Relaxed point defects in CuAlTe2 (I-42d)

Each is one defect in a periodic cell, named by the atoms that it adds and removes. Nearby atoms may have rearranged, and its site needn't be the most stable one. Unless it was free, the lattice is the bulk crystal's, which may come from another functional.

One Te vacancy (Al12Cu12Te23, charge +2), relaxed in r2SCAN+rVV10:
47
Lattice="3.0075 -9.0226 -5.9756 3.0075 9.0226 -5.9756 9.0226 -3.0075 5.9756" pbc="T T T"
Cu 5.998 -3.184 -8.927
Cu 5.659 3.33 -8.632
Al 9.431 -0.507 -8.517
Te 4.5 1.475 -7.477
Te 4.349 -4.444 -7.44
Te 7.427 -1.648 -7.44
Al 6.449 -5.471 -6.467
Cu 9.002 -3.06 -5.965
Al 5.97 5.974 -5.99
Al 6.038 0.026 -5.94
Al 12.052 0.017 -5.903
Te 4.456 -1.456 -4.473
Te 10.486 -1.539 -4.494
Te 7.655 1.475 -4.505
Te 4.47 4.451 -4.492
Te 13.612 -4.588 -4.422
Te 7.583 -4.532 -4.38
Al 6.101 2.978 -3.052
Cu 9.081 -6.089 -2.975
Al 12.012 -3.057 -3.009
Al 5.979 -2.961 -2.987
Cu 2.987 0.048 -3.015
Cu 9.067 -0.032 -2.986
Te 4.525 1.477 -1.551
Te 10.49 -10.525 -1.506
Te 7.539 -7.47 -1.471
Te 4.544 -4.573 -1.481
Te 10.475 -4.552 -1.499
Te 1.538 -1.42 -1.506
Te 7.506 -1.42 -1.515
Te 10.553 1.447 -1.518
Te 7.527 4.558 -1.507
Cu 11.665 5.686 -0.31
Cu 6.047 -6.006 0.018
Cu 11.994 -5.889 0.032
Al 8.977 -2.99 -0.011
Cu 12.048 -0.016 -0.045
Cu 6.053 0.069 -0.045
Al 9.054 2.993 -0.025
Te 4.553 -1.458 1.366
Te 10.587 -1.504 1.441
Te 10.589 -7.445 1.482
Te 7.424 -4.46 1.514
Te 7.481 1.507 1.465
Al 9.017 -0.046 2.91
Al 9.003 -5.964 2.983
Cu 5.932 -2.917 2.974

One Te vacancy (Al12Cu12Te23, charge -2), loosely relaxed in r2SCAN+rVV10:
47
Lattice="3.0075 -9.0226 -5.9756 3.0075 9.0226 -5.9756 9.0226 -3.0075 5.9756" pbc="T T T"
Cu 5.987 -2.928 -9.067
Al 8.531 0.266 -8.877
Cu 6.725 2.041 -8.748
Te 4.476 -4.398 -7.618
Te 4.509 1.479 -7.481
Te 7.499 -1.675 -7.391
Al 5.696 -6.242 -6.104
Al 5.972 -0.109 -5.958
Cu 8.993 -3.148 -5.914
Cu 4.508 -7.811 -4.867
Te 7.421 -4.688 -4.587
Te 13.645 -4.368 -4.614
Te 4.389 -1.58 -4.475
Te 10.451 -1.564 -4.493
Te 7.574 1.472 -4.537
Te 4.476 4.54 -4.539
Al 6 -3.127 -3.057
Al 6.036 3.012 -3.055
Cu 8.948 -6.058 -3.038
Al 12.022 -3.09 -3.026
Cu 2.942 -0.02 -3.022
Cu 9.009 -0.024 -3.001
Te 4.462 -4.645 -1.557
Te 4.508 1.487 -1.625
Te 7.541 4.587 -1.553
Te 10.564 -10.55 -1.47
Te 7.469 -7.523 -1.519
Te 10.458 -4.607 -1.529
Te 7.438 -1.484 -1.541
Te 10.534 1.47 -1.544
Te 1.426 -1.371 -1.433
Al 3.01 -2.954 -0.079
Cu 5.899 -0.021 -0.058
Al 9.004 -9.03 -0.033
Cu 11.964 -6.104 -0.022
Cu 6.046 -5.99 -0.028
Al 8.978 -3.008 -0.045
Cu 12.035 0.011 -0.032
Al 9.062 3.056 -0.019
Te 10.533 -1.484 1.446
Te 7.425 1.518 1.379
Te 10.587 -7.622 1.528
Te 7.419 -4.45 1.513
Te 4.333 -1.323 1.528
Al 9.08 -5.977 2.949
Al 8.933 0.042 2.946
Cu 5.937 -2.807 2.951

One Te vacancy (Al12Cu12Te23, charge -1, atomic moments summing to 0.6 μB), loosely relaxed in r2SCAN+rVV10:
47
Lattice="3.0075 -9.0226 -5.9756 3.0075 9.0226 -5.9756 9.0226 -3.0075 5.9756" pbc="T T T"
Al 8.517 0.231 -9.132
Cu 5.999 -2.978 -8.982
Te 4.664 1.55 -7.626
Te 4.476 -4.435 -7.516
Te 7.51 -1.597 -7.434
Cu 3.11 2.98 -6.059
Al 5.987 -0.047 -5.98
Al 5.537 -6.297 -5.889
Cu 8.968 -3.125 -5.943
Cu 4.01 -8.226 -5.387
Te 7.369 -4.671 -4.578
Te 13.676 -4.408 -4.538
Te 4.397 -1.522 -4.493
Te 10.434 -1.541 -4.491
Te 7.539 1.506 -4.483
Te 4.475 4.512 -4.498
Cu 3.806 -6.903 -3.324
Cu 8.923 -6.023 -3.023
Al 5.992 -3.064 -3.041
Al 12.046 -3.028 -3.017
Cu 2.992 0.008 -2.986
Cu 9.005 -0.002 -2.985
Al 5.98 2.992 -2.952
Te 7.409 -7.517 -1.572
Te 4.464 -4.671 -1.623
Te 10.477 -4.567 -1.544
Te 7.445 -1.453 -1.516
Te 4.427 1.49 -1.46
Te 10.55 1.462 -1.506
Te 7.542 4.56 -1.498
Te 10.665 -10.546 -1.35
Te 1.515 -1.333 -1.347
Al 8.966 -8.99 -0.03
Cu 11.949 -6.051 -0.023
Cu 6.014 -5.998 -0.015
Al 3.062 -3.023 -0.024
Al 8.999 -2.984 -0.037
Cu 5.925 -0.01 0.005
Al 9.075 3.034 0.023
Te 10.59 -1.483 1.439
Te 10.56 -7.555 1.535
Te 7.434 -4.447 1.509
Te 7.441 1.523 1.454
Te 4.419 -1.392 1.575
Al 9.05 -5.928 3.026
Al 8.993 0.03 2.961
Cu 6.037 -2.873 3.059

One Te vacancy (Al12Cu12Te23, charge -3, atomic moments summing to 0.5 μB), relaxed in r2SCAN+rVV10:
47
Lattice="3.0075 -9.0226 -5.9756 3.0075 9.0226 -5.9756 9.0226 -3.0075 5.9756" pbc="T T T"
Al 8.485 0.141 -9.147
Cu 5.985 -2.924 -9.049
Te 4.454 -4.368 -7.58
Te 4.547 1.524 -7.537
Te 7.473 -1.63 -7.388
Al 5.935 -0.06 -5.976
Cu 3.027 2.969 -6.013
Cu 9.009 -3.082 -5.923
Al 5.476 -6.174 -5.839
Cu 4.419 -8.349 -5.332
Te 7.459 -4.618 -4.586
Te 13.58 -4.385 -4.562
Te 10.448 -1.514 -4.473
Te 7.511 1.501 -4.496
Te 4.465 4.533 -4.523
Te 4.384 -1.535 -4.442
Cu 4.47 -6.693 -3.651
Cu 8.878 -6.057 -2.986
Al 6 -3.114 -3.037
Al 12 -3.035 -2.972
Cu 8.979 0.001 -2.982
Al 5.951 2.996 -2.968
Cu 2.96 0.004 -2.944
Te 4.464 -4.768 -1.695
Te 7.392 -7.599 -1.561
Te 10.425 -4.58 -1.513
Te 7.414 -1.456 -1.509
Te 10.513 1.481 -1.5
Te 4.389 1.551 -1.458
Te 7.525 4.565 -1.519
Te 10.622 -10.564 -1.388
Te 1.468 -1.299 -1.283
Al 3.103 -3.011 -0.062
Al 8.994 -8.985 -0.035
Cu 6.026 -6.033 -0.042
Cu 11.941 -6.048 0
Al 8.956 -2.989 -0.016
Cu 5.866 0 -0.008
Al 9.018 3.038 0.034
Te 7.419 -4.486 1.505
Te 10.528 -1.49 1.482
Te 7.394 1.512 1.452
Te 10.54 -7.556 1.55
Te 4.459 -1.442 1.6
Al 9.08 -5.934 3.025
Cu 6.05 -2.892 3.034
Al 8.941 0.043 2.993

One Al vacancy (Al11Cu12Te24, charge -3), loosely relaxed in r2SCAN+rVV10:
47
Lattice="3.0075 -9.0226 -5.9756 3.0075 9.0226 -5.9756 9.0226 -3.0075 5.9756" pbc="T T T"
Cu 6.01 -0.01 -11.922
Cu 6.121 -2.962 -8.922
Al 8.968 -0.13 -8.913
Cu 5.924 2.954 -8.918
Te 4.524 -4.443 -7.467
Te 7.429 -1.428 -7.382
Te 4.584 1.446 -7.374
Al 6.029 -6.032 -5.98
Cu 8.943 -2.958 -6.047
Al 11.989 0.012 -5.967
Cu 3.065 2.974 -6.038
Al 6.021 5.968 -5.978
Cu 3.047 -2.95 -5.908
Cu 8.987 2.932 -5.896
Te 4.573 -1.421 -4.576
Te 7.45 1.407 -4.578
Te 4.478 -7.525 -4.463
Te 7.548 -4.496 -4.479
Te 10.435 -1.503 -4.503
Te 4.473 4.492 -4.468
Te 13.568 -4.498 -4.433
Al 6.139 2.953 -3.064
Cu 9.019 -5.997 -2.983
Al 5.876 -2.972 -3.049
Cu 3.053 -0.093 -3.03
Cu 8.978 0.083 -3.039
Al 12.037 2.99 -2.985
Al 12.069 -2.859 -2.934
Te 10.526 -10.562 -1.487
Te 7.504 -7.484 -1.525
Te 4.511 -4.609 -1.487
Te 10.548 -4.54 -1.51
Te 1.506 -1.465 -1.483
Te 7.518 -1.481 -1.536
Te 4.521 1.467 -1.532
Te 10.523 1.453 -1.484
Te 7.503 4.58 -1.478
Al 9.02 -3.01 -0.02
Cu 6.039 0.008 -0.04
Al 9.045 3.052 -0.011
Te 10.579 -7.52 1.477
Te 7.474 -4.527 1.49
Te 4.581 -1.507 1.456
Te 10.588 -1.51 1.487
Te 7.483 1.515 1.484
Cu 6.016 -3.011 2.986
Al 9.05 0.005 2.986

One Al vacancy (Al11Cu12Te24, charge -2, atomic moments summing to 0.7 μB), relaxed in r2SCAN+rVV10:
47
Lattice="3.0075 -9.0226 -5.9756 3.0075 9.0226 -5.9756 9.0226 -3.0075 5.9756" pbc="T T T"
Cu 6.017 -0.008 -11.936
Cu 6.099 -2.978 -8.938
Al 8.973 -0.101 -8.92
Cu 5.934 2.96 -8.937
Te 4.517 -4.441 -7.464
Te 7.422 -1.457 -7.408
Te 4.59 1.478 -7.391
Al 6.036 -6.028 -5.986
Cu 8.952 -2.958 -6.026
Al 11.998 0.008 -5.969
Cu 3.051 2.982 -6.017
Al 6.025 5.98 -5.976
Cu 3.044 -2.954 -5.9
Cu 8.985 2.936 -5.904
Te 4.581 -1.418 -4.598
Te 7.454 1.417 -4.583
Te 4.476 -7.52 -4.475
Te 7.547 -4.49 -4.477
Te 13.578 -4.5 -4.45
Te 10.442 -1.497 -4.486
Te 4.482 4.488 -4.466
Cu 9.016 -5.996 -2.986
Al 5.874 -2.962 -3.044
Cu 3.066 -0.098 -3.04
Cu 8.969 0.079 -3.038
Al 6.138 2.948 -3.043
Al 12.039 2.997 -2.978
Al 12.069 -2.902 -2.929
Te 10.528 -10.568 -1.491
Te 7.507 -7.475 -1.517
Te 4.51 -4.605 -1.488
Te 10.54 -4.553 -1.501
Te 1.516 -1.458 -1.488
Te 7.517 -1.477 -1.532
Te 10.517 1.444 -1.492
Te 4.521 1.458 -1.531
Te 7.509 4.592 -1.477
Al 9.014 -3.011 -0.011
Cu 6.033 0.002 -0.036
Al 9.032 3.041 0.004
Te 10.578 -7.517 1.481
Te 7.467 -4.531 1.492
Te 4.58 -1.503 1.468
Te 10.588 -1.517 1.495
Te 7.473 1.509 1.487
Cu 6.019 -3.011 2.982
Al 9.046 0.007 2.991

One interstitial Te atom (Al12Cu12Te25, charge -2), relaxed in r2SCAN+rVV10:
49
Lattice="3.0075 -9.0226 -5.9756 3.0075 9.0226 -5.9756 9.0226 -3.0075 5.9756" pbc="T T T"
Cu 5.998 -3.014 -9.028
Al 9.005 0.003 -8.951
Te 4.408 1.587 -7.56
Te 4.51 -4.475 -7.541
Te 7.452 -1.538 -7.504
Al 5.92 0.072 -6.068
Al 5.967 -5.997 -5.991
Cu 8.955 -2.995 -6.008
Al 6.028 5.851 -5.868
Cu 3.234 2.387 -5.446
Te 13.516 -4.602 -4.579
Te 4.498 -1.576 -4.581
Te 10.477 -1.511 -4.554
Te 7.466 1.567 -4.603
Te 4.426 -7.546 -4.499
Te 7.504 -4.471 -4.48
Te 4.466 4.38 -4.391
Te 10.175 -7.291 -4.134
Cu 8.943 0.005 -3.182
Al 11.996 -3.076 -3.082
Cu 2.98 -5.992 -3.028
Al 5.992 -2.956 -2.993
Cu 9.045 5.966 -2.96
Al 6.04 2.967 -2.892
Cu 8.764 -5.788 -2.724
Cu 3.472 -0.527 -2.527
Te 10.313 2.011 -2.3
Te 10.571 -10.549 -1.559
Te 7.429 -1.304 -1.577
Te 4.508 -4.572 -1.53
Te 7.392 -7.458 -1.368
Te 10.435 -4.352 -1.433
Te 7.492 4.57 -1.439
Te 1.527 -1.633 -1.328
Te 4.597 1.436 -1.328
Cu 12.014 -5.953 -0.181
Al 9.042 -9.032 -0.067
Al 8.895 2.767 -0.02
Cu 11.981 5.982 -0.029
Cu 6.031 -5.819 0.102
Al 9.24 -2.443 0.072
Cu 6.084 0.055 0.224
Te 9.927 0.359 0.323
Te 10.656 -7.496 1.347
Te 7.608 -4.17 1.292
Te 4.542 -1.553 1.546
Te 10.887 -2.089 2.147
Al 9.197 -5.758 2.65
Al 9.094 -0.005 2.77

One interstitial Te atom (Al12Cu12Te25, charge -1, atomic moments summing to 0.6 μB), relaxed in r2SCAN+rVV10:
49
Lattice="3.0075 -9.0226 -5.9756 3.0075 9.0226 -5.9756 9.0226 -3.0075 5.9756" pbc="T T T"
Cu 6.001 -3.007 -9.013
Al 9.001 0.005 -8.955
Te 4.437 1.571 -7.562
Te 4.496 -4.449 -7.534
Te 7.458 -1.537 -7.497
Al 5.92 0.047 -6.067
Al 5.962 -5.985 -5.989
Cu 8.94 -2.973 -5.987
Al 6.042 5.873 -5.866
Cu 3.348 2.378 -5.424
Te 13.545 -4.565 -4.558
Te 4.478 -1.565 -4.56
Te 7.451 1.557 -4.606
Te 4.431 -7.53 -4.497
Te 7.507 -4.472 -4.48
Te 10.469 -1.495 -4.538
Te 4.489 4.412 -4.372
Te 10.222 -7.335 -4.233
Cu 8.874 -0.038 -3.188
Al 11.99 -3.056 -3.072
Cu 3 -5.992 -3.016
Al 5.978 -2.984 -2.989
Cu 9.052 5.98 -2.951
Al 6.066 2.991 -2.883
Cu 8.815 -5.838 -2.796
Cu 3.44 -0.474 -2.534
Te 10.139 2.041 -2.278
Te 10.578 -10.518 -1.57
Te 7.421 -1.352 -1.557
Te 4.504 -4.579 -1.508
Te 10.452 -4.401 -1.454
Te 7.418 -7.456 -1.404
Te 7.482 4.62 -1.42
Te 1.515 -1.602 -1.322
Te 4.592 1.46 -1.342
Al 9.036 -9.029 -0.065
Cu 11.998 -5.971 -0.129
Al 9.205 -2.556 0.035
Al 8.91 2.864 0.019
Cu 11.979 6.024 -0.034
Cu 6.033 -5.875 0.082
Cu 6.062 0.023 0.172
Te 10.079 0.325 0.201
Te 7.586 -4.252 1.338
Te 10.631 -7.509 1.397
Te 4.552 -1.546 1.549
Te 10.835 -2.037 2.099
Al 9.178 -5.812 2.742
Al 9.106 0.041 2.753

Te in place of one Cu atom (Al12Cu11Te25, charge +3), loosely relaxed in r2SCAN+rVV10:
48
Lattice="3.0075 -9.0226 -5.9756 3.0075 9.0226 -5.9756 9.0226 -3.0075 5.9756" pbc="T T T"
Cu 6.063 -3.076 -8.903
Al 9.091 -0.074 -8.859
Cu 5.972 3.059 -8.909
Te 7.509 -1.574 -7.45
Te 4.517 1.563 -7.465
Te 4.482 -4.456 -7.436
Al 6.122 -5.94 -6.057
Cu 9.015 -3.018 -5.964
Al 6.027 0.017 -5.975
Te 3.017 8.996 -5.956
Al 11.953 0.059 -5.905
Cu 9.015 2.999 -5.947
Al 6.064 5.916 -5.897
Te 7.592 -4.499 -4.453
Te 4.48 -1.513 -4.514
Te 10.447 -1.519 -4.48
Te 7.586 1.492 -4.482
Te 4.431 4.48 -4.483
Te 4.646 -7.306 -4.275
Te 13.365 -4.762 -4.261
Cu 3.09 0.049 -3.063
Al 11.962 2.937 -3.07
Cu 8.922 5.989 -3.07
Cu 9.022 -5.999 -2.972
Al 6.023 -2.982 -2.98
Cu 9.023 -0.002 -2.989
Al 6.025 2.991 -3.02
Al 11.943 -2.947 -2.897
Te 10.282 -10.372 -1.736
Te 1.76 -1.643 -1.718
Te 7.521 -7.423 -1.484
Te 4.539 -4.573 -1.486
Te 10.491 -4.571 -1.46
Te 7.522 -1.431 -1.497
Te 4.537 1.444 -1.507
Te 10.542 1.42 -1.501
Te 7.477 4.587 -1.52
Al 8.937 2.941 -0.132
Cu 12.022 -5.983 0.005
Al 8.992 -2.997 -0.004
Cu 6.035 0.012 -0.024
Cu 12.03 -0.017 -0.002
Te 4.546 -1.461 1.441
Te 10.607 -7.525 1.464
Te 7.446 -4.5 1.495
Te 10.588 -1.516 1.475
Te 7.428 1.532 1.482
Al 9.09 0.072 2.884

Te in place of one Cu atom (Al12Cu11Te25, charge +1), loosely relaxed in r2SCAN+rVV10:
48
Lattice="3.0075 -9.0226 -5.9756 3.0075 9.0226 -5.9756 9.0226 -3.0075 5.9756" pbc="T T T"
Cu 5.942 -3.004 -8.967
Al 9.065 -0.087 -8.871
Cu 5.874 3.067 -8.819
Te 4.482 -4.452 -7.453
Te 7.5 -1.604 -7.481
Te 4.45 1.512 -7.429
Al 6.059 -5.962 -6.008
Cu 9.021 -2.994 -5.963
Al 6.055 0.007 -6.007
Al 11.907 0.015 -5.85
Cu 9.012 2.97 -5.935
Al 6.021 5.887 -5.882
Te 4.542 -1.554 -4.569
Te 7.62 -4.505 -4.468
Te 13.512 -4.511 -4.452
Te 7.56 1.489 -4.453
Te 10.415 -1.537 -4.404
Te 4.396 4.473 -4.436
Te 4.629 -7.256 -4.188
Cu 3.187 0.046 -3.164
Cu 8.886 5.96 -3.066
Cu 9.016 -6.046 -2.981
Al 6.032 -3.033 -2.99
Al 11.95 2.926 -3.008
Al 6.002 2.995 -2.972
Al 11.985 -3.082 -2.949
Cu 8.992 0.001 -2.937
Te 1.87 -1.753 -1.81
Te 10.201 -10.371 -1.695
Te 7.505 -7.465 -1.462
Te 4.533 -4.602 -1.457
Te 7.49 -1.467 -1.472
Te 4.507 1.434 -1.493
Te 7.481 4.561 -1.483
Te 10.472 -4.604 -1.449
Te 10.492 1.443 -1.444
Te 0.595 0.52 -0.556
Cu 12.002 -6.031 0.015
Al 8.992 -3.024 0.009
Cu 6.016 0.006 -0.01
Cu 11.993 -0.023 0.023
Al 8.998 3.037 0.032
Te 4.516 -1.486 1.434
Te 10.562 -7.553 1.49
Te 7.438 -4.521 1.519
Te 10.547 -1.528 1.51
Te 7.443 1.511 1.466
Al 9.021 0.044 2.959

Cu in place of one Te atom (Al12Cu13Te23, charge -3), loosely relaxed in r2SCAN+rVV10:
48
Lattice="3.0075 -9.0226 -5.9756 3.0075 9.0226 -5.9756 9.0226 -3.0075 5.9756" pbc="T T T"
Cu 6.05 -2.98 -8.945
Cu 6.442 2.401 -8.856
Te 4.624 -4.5 -7.456
Te 7.567 -1.475 -7.513
Te 4.5 1.497 -7.387
Cu 9.032 -2.951 -5.998
Cu 14.836 -3.011 -6.041
Cu 3.06 -3.146 -5.924
Al 6.03 -0.099 -5.949
Al 5.958 -6.339 -5.765
Cu 4.215 -7.575 -4.93
Te 7.625 -4.499 -4.527
Te 13.554 -4.544 -4.498
Te 10.533 -1.511 -4.472
Te 7.623 1.484 -4.521
Te 4.507 4.561 -4.528
Te 4.47 -1.561 -4.417
Al 6.059 3.017 -3.058
Al 5.353 -8.231 -3.027
Cu 9.015 -5.997 -2.962
Al 6.077 -3.09 -2.979
Al 12.046 -3.048 -2.956
Cu 3.025 0.017 -2.971
Cu 9.049 -0.014 -2.97
Te 10.46 -10.582 -1.625
Te 4.601 1.492 -1.576
Te 7.531 4.607 -1.551
Te 7.563 -7.488 -1.455
Te 4.516 -4.593 -1.479
Te 7.525 -1.468 -1.465
Te 1.44 -1.368 -1.475
Te 10.549 1.504 -1.522
Te 10.566 -4.615 -1.425
Al 9.114 -9.006 0.002
Cu 6.117 -5.982 0.018
Al 9.044 -3.017 0.016
Al 3.06 -2.883 -0.026
Cu 5.945 -0.046 0.009
Cu 12.027 0.045 0
Al 8.976 3.011 -0.008
Te 10.588 -1.471 1.497
Te 4.244 -1.193 1.543
Te 7.433 1.477 1.485
Te 10.802 -7.765 1.62
Te 7.489 -4.463 1.554
Cu 5.816 -2.817 2.819
Al 9.18 -6.049 2.931
Al 9.054 0.058 3.026

Cu in place of one Te atom (Al12Cu13Te23, charge -2, atomic moments summing to 0.4 μB), relaxed in r2SCAN+rVV10:
48
Lattice="3.0075 -9.0226 -5.9756 3.0075 9.0226 -5.9756 9.0226 -3.0075 5.9756" pbc="T T T"
Cu 6.043 -2.934 -8.996
Al 8.554 0.384 -8.827
Cu 6.865 2.16 -8.508
Te 4.515 -4.399 -7.559
Te 4.572 1.539 -7.45
Te 7.555 -1.629 -7.374
Al 6.027 -0.074 -5.952
Cu 3.039 3.044 -5.999
Al 5.664 -6.242 -5.934
Cu 9.041 -3.1 -5.885
Cu 4.389 -7.7 -4.671
Te 13.659 -4.419 -4.558
Te 7.485 -4.619 -4.545
Te 4.445 -1.542 -4.464
Te 10.502 -1.524 -4.459
Te 7.593 1.501 -4.494
Te 4.493 4.556 -4.508
Cu 8.976 -6.009 -2.986
Al 6.054 -3.072 -3.027
Al 12.081 -3.019 -2.988
Cu 3.03 0.041 -3.027
Cu 9.026 -0.009 -2.97
Al 6.023 3.014 -3.007
Te 10.49 -10.51 -1.587
Te 1.501 -1.414 -1.55
Te 4.522 -4.552 -1.481
Te 10.526 -4.561 -1.505
Te 7.467 -1.438 -1.494
Te 4.488 1.525 -1.535
Te 10.547 1.492 -1.523
Te 7.545 4.598 -1.535
Te 7.551 -7.488 -1.439
Al 9.07 -8.993 0.037
Cu 12.004 -6.068 -0.001
Cu 6.068 -5.992 0.013
Al 9.018 -2.978 -0.034
Al 3.033 -2.912 -0.006
Cu 5.913 0.013 -0.009
Al 9.044 3.056 -0.005
Te 7.429 1.54 1.431
Te 7.463 -4.433 1.514
Te 10.575 -1.46 1.455
Te 10.679 -7.618 1.572
Te 4.32 -1.255 1.565
Al 9.083 -6.016 2.913
Cu 5.888 -2.848 2.886
Al 9.009 0.086 2.939
Cu 9.021 -2.908 5.808

Cu in place of one Te atom (Al12Cu13Te23, charge -4, atomic moments summing to 0.5 μB), loosely relaxed in r2SCAN+rVV10:
48
Lattice="3.0075 -9.0226 -5.9756 3.0075 9.0226 -5.9756 9.0226 -3.0075 5.9756" pbc="T T T"
Cu 6.304 -0.159 -11.706
Cu 6.06 -3.001 -8.89
Te 7.607 -1.406 -7.619
Te 4.617 -4.507 -7.401
Te 4.554 1.55 -7.43
Cu 8.964 -2.946 -6.026
Al 6.095 -0.1 -6.022
Cu 3.07 -3.049 -5.949
Cu 3.054 3.009 -5.935
Al 5.731 -6.423 -5.493
Cu 3.331 -6.831 -5.385
Te 13.563 -4.588 -4.486
Te 7.594 -4.54 -4.525
Te 10.559 -1.515 -4.516
Te 7.633 1.483 -4.512
Te 4.538 4.513 -4.465
Te 4.524 -1.519 -4.434
Al 4.62 -8.178 -3.921
Cu 3.34 -6.252 -3.071
Al 6.105 -3.084 -2.985
Al 12.089 -3.008 -2.977
Cu 9.092 -0.026 -3.001
Al 6.036 2.923 -2.969
Cu 8.992 -6.019 -2.917
Cu 3.104 0.009 -2.911
Te 7.507 -7.597 -1.568
Te 4.603 -4.634 -1.478
Te 10.581 -4.575 -1.467
Te 1.613 -1.524 -1.452
Te 7.578 -1.471 -1.479
Te 10.554 1.464 -1.47
Te 7.539 4.545 -1.494
Te 10.64 -10.611 -1.399
Te 4.549 1.49 -1.408
Al 9.081 -8.91 -0.038
Cu 6.207 -6.071 -0.006
Al 9.087 -3.005 0.025
Cu 5.98 -0.116 0.034
Al 8.964 2.953 0.047
Al 3.224 -3.009 0.08
Te 7.529 -4.486 1.536
Te 7.441 1.431 1.54
Te 10.682 -7.57 1.597
Te 10.621 -1.502 1.554
Te 4.484 -1.424 1.627
Al 9.108 -6.013 3.003
Cu 6.014 -2.955 2.973
Al 9.077 0.04 3.076

Cu in place of one Al atom (Al11Cu13Te24, charge -2), relaxed in r2SCAN+rVV10:
48
Lattice="3.0075 -9.0226 -5.9756 3.0075 9.0226 -5.9756 9.0226 -3.0075 5.9756" pbc="T T T"
Cu 6.004 -0.005 -11.921
Cu 5.963 2.985 -8.956
Cu 6.08 -2.999 -8.947
Al 8.98 -0.082 -8.927
Te 4.517 -4.449 -7.469
Te 7.474 -1.515 -7.428
Te 4.555 1.513 -7.43
Al 6.023 -6.025 -5.979
Cu 8.983 -2.992 -6.013
Cu 6.011 -0.003 -5.969
Al 11.992 0.003 -5.968
Cu 3.043 2.982 -6.011
Al 6.018 5.98 -5.976
Cu 3.023 -2.984 -5.942
Cu 9.004 2.975 -5.933
Te 4.47 -7.521 -4.468
Te 7.553 -4.501 -4.477
Te 4.489 -1.465 -4.521
Te 10.448 -1.515 -4.491
Te 7.542 1.446 -4.52
Te 4.476 4.481 -4.475
Te 13.578 -4.514 -4.446
Cu 9.018 -6.002 -2.98
Al 5.929 -2.978 -3.026
Al 12.064 -2.923 -2.952
Cu 3.018 -0.049 -2.997
Cu 9.02 0.041 -3
Al 6.099 2.959 -3.038
Al 12.034 3 -2.984
Te 10.52 -10.57 -1.483
Te 7.502 -7.477 -1.512
Te 4.507 -4.593 -1.496
Te 10.541 -4.548 -1.503
Te 1.497 -1.459 -1.473
Te 7.522 -1.466 -1.52
Te 4.515 1.459 -1.519
Te 10.534 1.455 -1.477
Te 7.513 4.566 -1.485
Al 9.027 -3.005 -0.011
Cu 6.027 0.002 -0.025
Al 9.035 3.031 -0.005
Te 10.566 -7.518 1.476
Te 7.474 -4.512 1.491
Te 4.57 -1.505 1.469
Te 10.586 -1.501 1.494
Te 7.471 1.51 1.489
Cu 6.014 -3.007 2.987
Al 9.033 0.002 2.99

Cu in place of one Al atom (Al11Cu13Te24, charge -1, atomic moments summing to 0.8 μB), relaxed in r2SCAN+rVV10:
48
Lattice="3.0075 -9.0226 -5.9756 3.0075 9.0226 -5.9756 9.0226 -3.0075 5.9756" pbc="T T T"
Cu 6.008 -0.004 -11.934
Cu 6.068 -3.008 -8.961
Cu 5.968 2.988 -8.965
Al 8.988 -0.058 -8.937
Te 4.515 -4.444 -7.469
Te 7.455 -1.513 -7.452
Te 4.575 1.514 -7.444
Al 6.023 -6.021 -5.981
Cu 8.972 -2.978 -6.01
Al 12.002 0.002 -5.973
Cu 3.048 2.978 -6.009
Al 6.023 5.987 -5.971
Cu 3.02 -2.987 -5.943
Cu 6.012 -0.008 -5.95
Cu 9.007 2.975 -5.941
Te 4.465 -7.517 -4.478
Te 7.553 -4.493 -4.478
Te 13.586 -4.512 -4.459
Te 4.484 -1.473 -4.52
Te 10.449 -1.508 -4.486
Te 7.543 1.464 -4.521
Te 4.479 4.477 -4.476
Cu 9.017 -6.004 -2.99
Al 5.936 -2.977 -3.008
Al 12.057 -2.95 -2.95
Cu 3.017 -0.048 -2.997
Cu 9.013 0.039 -3
Al 6.088 2.961 -3.01
Al 12.037 3.003 -2.98
Te 10.523 -10.575 -1.49
Te 7.508 -7.469 -1.511
Te 4.507 -4.595 -1.493
Te 10.532 -4.559 -1.5
Te 1.504 -1.458 -1.474
Te 7.523 -1.46 -1.513
Te 4.513 1.449 -1.514
Te 10.532 1.446 -1.483
Te 7.513 4.583 -1.481
Al 9.025 -3.008 -0.003
Cu 6.022 -0.005 -0.021
Al 9.026 3.024 0.008
Te 10.57 -7.517 1.477
Te 7.47 -4.519 1.492
Te 4.572 -1.506 1.481
Te 10.593 -1.505 1.492
Te 7.464 1.501 1.489
Cu 6.017 -3.011 2.984
Al 9.033 0.002 2.994

Al in place of one Te atom (Al13Cu12Te23, charge -3), relaxed in r2SCAN+rVV10:
48
Lattice="3.0075 -9.0226 -5.9756 3.0075 9.0226 -5.9756 9.0226 -3.0075 5.9756" pbc="T T T"
Cu 6.045 -2.975 -8.954
Te 4.583 -4.467 -7.471
Te 7.611 -1.534 -7.507
Te 4.509 1.57 -7.42
Cu 3.065 -3.032 -5.986
Cu 9.022 -3.01 -5.958
Al 6.075 -0.05 -6.033
Cu 2.998 3.023 -5.938
Al 5.759 -6.292 -5.669
Al 4.006 -7.526 -4.462
Te 7.574 -4.547 -4.516
Te 13.596 -4.52 -4.529
Te 4.506 -1.504 -4.481
Te 10.529 -1.51 -4.488
Te 7.601 1.504 -4.516
Te 4.503 4.528 -4.494
Al 5.809 -8.732 -3.299
Cu 3.022 -6.009 -2.99
Cu 9.008 -6.002 -2.956
Al 6.059 -3.068 -3.016
Al 12.09 -3.007 -2.99
Cu 3.067 0.017 -2.978
Cu 9.059 0.005 -3.003
Al 6.018 2.967 -2.986
Te 10.526 -10.599 -1.525
Te 7.528 -7.525 -1.515
Te 4.517 -4.581 -1.504
Te 10.565 -4.559 -1.49
Te 7.534 -1.452 -1.515
Te 1.524 -1.441 -1.509
Te 4.504 1.506 -1.472
Te 10.538 1.482 -1.492
Te 7.535 4.549 -1.503
Al 9.069 -8.997 -0.027
Cu 6.08 -6.029 -0.036
Al 3.076 -2.973 -0.01
Al 9.046 -2.992 -0.014
Cu 0.055 0 -0.017
Cu 5.976 -0.03 -0.037
Al 8.987 2.986 0.043
Te 10.583 -7.489 1.517
Te 7.465 -4.48 1.474
Te 4.539 -1.473 1.518
Te 10.565 -1.491 1.524
Te 7.424 1.464 1.501
Al 9.048 -5.98 2.96
Cu 5.995 -2.987 2.962
Al 9.031 0.049 3.045
